Relaxed structures: P63/mmc CuS(0001) on Im-3m W(111)

4 cells of CuS(0001) on 3 of W(111), with [2-1-10] along [1-21]; the film is strained by +3.0% and +3.0% in the plane and −1.3% along its normal. The learned potential PET-MAD placed the film on the substrate, for up to three pairs of terminations. DFT then relaxed up to 6 Å on each side of the interface, with the rest of the substrate held and the rest of the film rigid, and the same atoms of each slab alone.

The strained slab of P63/mmc CuS(0001) alone (24 Cu and 24 S atoms), relaxed in r2SCAN+rVV10:
48
Lattice="0 7.7376 0 -6.7009 -3.8688 0 0 0 26.88" pbc="T T F"
Cu -3.422 -1.93 6.762
Cu -0.071 0.005 6.762
Cu -3.422 1.939 6.762
Cu -0.071 3.874 6.762
S -5.654 -1.928 6.921
S -2.304 0.006 6.921
S -5.654 1.94 6.922
S -2.303 3.875 6.922
S -5.669 -1.929 9.091
S -2.319 0.006 9.09
S -5.669 1.94 9.091
S -2.318 3.875 9.091
Cu -4.556 0.007 9.771
Cu -1.204 1.939 9.771
Cu -4.553 3.875 9.771
Cu -1.204 5.813 9.771
Cu -3.373 -1.928 12.059
S -4.49 0.007 12.058
Cu -0.023 0.006 12.059
Cu -3.373 1.941 12.059
S -1.139 1.941 12.058
S -4.49 3.876 12.058
Cu -0.023 3.875 12.059
S -1.139 5.81 12.058
Cu -4.49 0.008 14.367
Cu -1.139 1.942 14.367
Cu -4.49 3.877 14.367
Cu -1.139 5.811 14.367
S -5.607 -1.926 15.017
S -2.256 0.008 15.017
S -5.607 1.943 15.017
S -2.256 3.877 15.017
S -5.601 -1.934 17.123
S -2.251 0 17.123
S -5.601 1.935 17.123
S -2.251 3.869 17.123
Cu -3.365 -1.932 17.823
Cu -0.014 0.003 17.823
Cu -3.365 1.937 17.823
Cu -0.014 3.872 17.823
S -3.377 -1.936 20.086
Cu -4.494 -0.001 20.063
S -0.027 -0.002 20.086
S -3.377 1.933 20.086
Cu -1.143 1.933 20.063
Cu -4.494 3.867 20.063
S -0.027 3.867 20.086
Cu -1.143 5.802 20.063

The interface (24 Cu, 24 S and 39 W atoms), relaxed in r2SCAN+rVV10:
87
Lattice="0 7.7376 0 -6.7009 -3.8688 0 0 0 40.32" pbc="T T F"
W -4.463 -0.004 7.383
W -6.696 3.865 7.383
W -2.229 3.865 7.383
W -6.694 1.286 8.113
W -2.227 1.286 8.113
W -4.461 5.154 8.113
W -6.697 -1.295 8.9
W -4.463 2.573 8.9
W -2.229 6.442 8.9
W -4.463 -0.002 9.87
W -6.697 3.867 9.87
W -2.23 3.867 9.87
W -6.698 1.288 10.786
W -2.231 1.288 10.786
W -4.464 5.157 10.786
W -6.699 -1.29 11.696
W -4.465 2.579 11.696
W -2.232 6.447 11.696
W -4.467 0 12.619
W 0 0 12.619
W -2.234 3.869 12.619
W -2.228 1.296 13.549
W -4.467 5.15 13.549
W -0.01 5.161 13.549
W -4.469 2.596 14.436
W -0.015 2.571 14.436
W -2.221 6.439 14.436
W -4.468 -0.001 15.272
W -0.001 -0.001 15.413
W -2.235 3.867 15.425
W -4.472 -2.574 16.272
W -6.695 1.284 16.268
W -2.24 1.286 16.266
W -4.477 2.607 17.226
W -0.024 2.557 17.227
W -2.211 6.439 17.218
W -4.47 -0.005 17.802
W -2.235 3.881 18.063
W -0.01 7.724 18.074
Cu -4.412 -2.248 18.927
Cu -6.441 1.05 18.915
Cu -2.571 1.191 18.906
S -1.455 6.037 19.644
S -0.747 2.108 19.653
S -4.434 3.431 19.66
S -4.469 -0.007 20.027
Cu -6.501 -3.712 20.756
Cu -1.052 5.921 22.03
Cu -0.99 2.045 22.071
Cu -4.334 3.908 22.104
Cu -4.367 0.09 22.213
S -2.119 3.957 22.641
S -5.455 -1.875 22.673
S -2.139 0.118 22.671
S -5.518 2.003 22.671
S -5.493 -1.86 24.79
S -2.143 0.074 24.79
S -5.493 2.009 24.79
S -2.143 3.943 24.79
Cu -6.611 -3.794 25.442
Cu -3.26 -1.859 25.442
Cu -6.611 0.075 25.442
Cu -3.26 2.01 25.442
S -6.613 -3.795 27.75
S -3.263 -1.861 27.75
S -6.613 0.073 27.75
Cu -4.38 0.074 27.75
S -3.263 2.008 27.75
Cu -1.03 2.008 27.75
Cu -4.38 3.943 27.75
Cu -1.03 5.877 27.75
Cu -6.63 -3.788 30.047
Cu -3.28 -1.854 30.047
Cu -6.63 0.08 30.047
Cu -3.28 2.015 30.047
S -5.509 -1.854 30.693
S -2.159 0.081 30.693
S -5.509 2.015 30.693
S -2.159 3.95 30.693
S -5.524 -1.886 32.875
S -2.174 0.049 32.875
S -5.524 1.983 32.875
S -2.174 3.917 32.875
Cu -4.409 0.051 33.01
Cu -1.058 1.985 33.01
Cu -4.409 3.92 33.01
Cu -1.058 5.854 33.01

The strained slab of P63/mmc CuS(0001) alone (24 Cu and 24 S atoms), relaxed in r2SCAN+rVV10:
48
Lattice="0 7.7376 0 -6.7009 -3.8688 0 0 0 26.88" pbc="T T F"
Cu -6.615 -3.799 6.809
Cu -3.266 -1.864 6.809
Cu -6.615 0.07 6.809
S -4.381 0.072 6.763
Cu -3.264 2.005 6.809
S -1.03 2.006 6.763
S -4.381 3.941 6.763
S -1.031 5.875 6.763
Cu -4.377 0.073 9.029
Cu -1.026 2.008 9.029
Cu -4.377 3.942 9.029
Cu -1.026 5.877 9.029
S -5.493 -1.859 9.766
S -2.143 0.075 9.766
S -5.493 2.01 9.766
S -2.143 3.944 9.766
S -5.493 -1.858 11.865
S -2.143 0.076 11.865
S -5.493 2.01 11.865
S -2.143 3.945 11.865
Cu -6.611 -3.792 12.517
Cu -3.261 -1.858 12.517
Cu -6.611 0.077 12.517
Cu -3.261 2.011 12.517
S -6.614 -3.794 14.825
S -3.263 -1.859 14.825
S -6.614 0.075 14.825
Cu -4.38 0.075 14.825
S -3.263 2.01 14.825
Cu -1.03 2.01 14.825
Cu -4.38 3.944 14.825
Cu -1.03 5.878 14.825
Cu -6.631 -3.787 17.122
Cu -3.28 -1.852 17.122
Cu -6.631 0.082 17.122
Cu -3.28 2.016 17.122
S -5.509 -1.852 17.768
S -2.159 0.082 17.768
S -5.509 2.017 17.768
S -2.159 3.951 17.768
S -5.524 -1.884 19.95
S -2.174 0.05 19.95
S -5.524 1.985 19.95
S -2.174 3.919 19.95
Cu -4.409 0.052 20.085
Cu -1.058 1.987 20.085
Cu -4.409 3.921 20.085
Cu -1.058 5.856 20.085
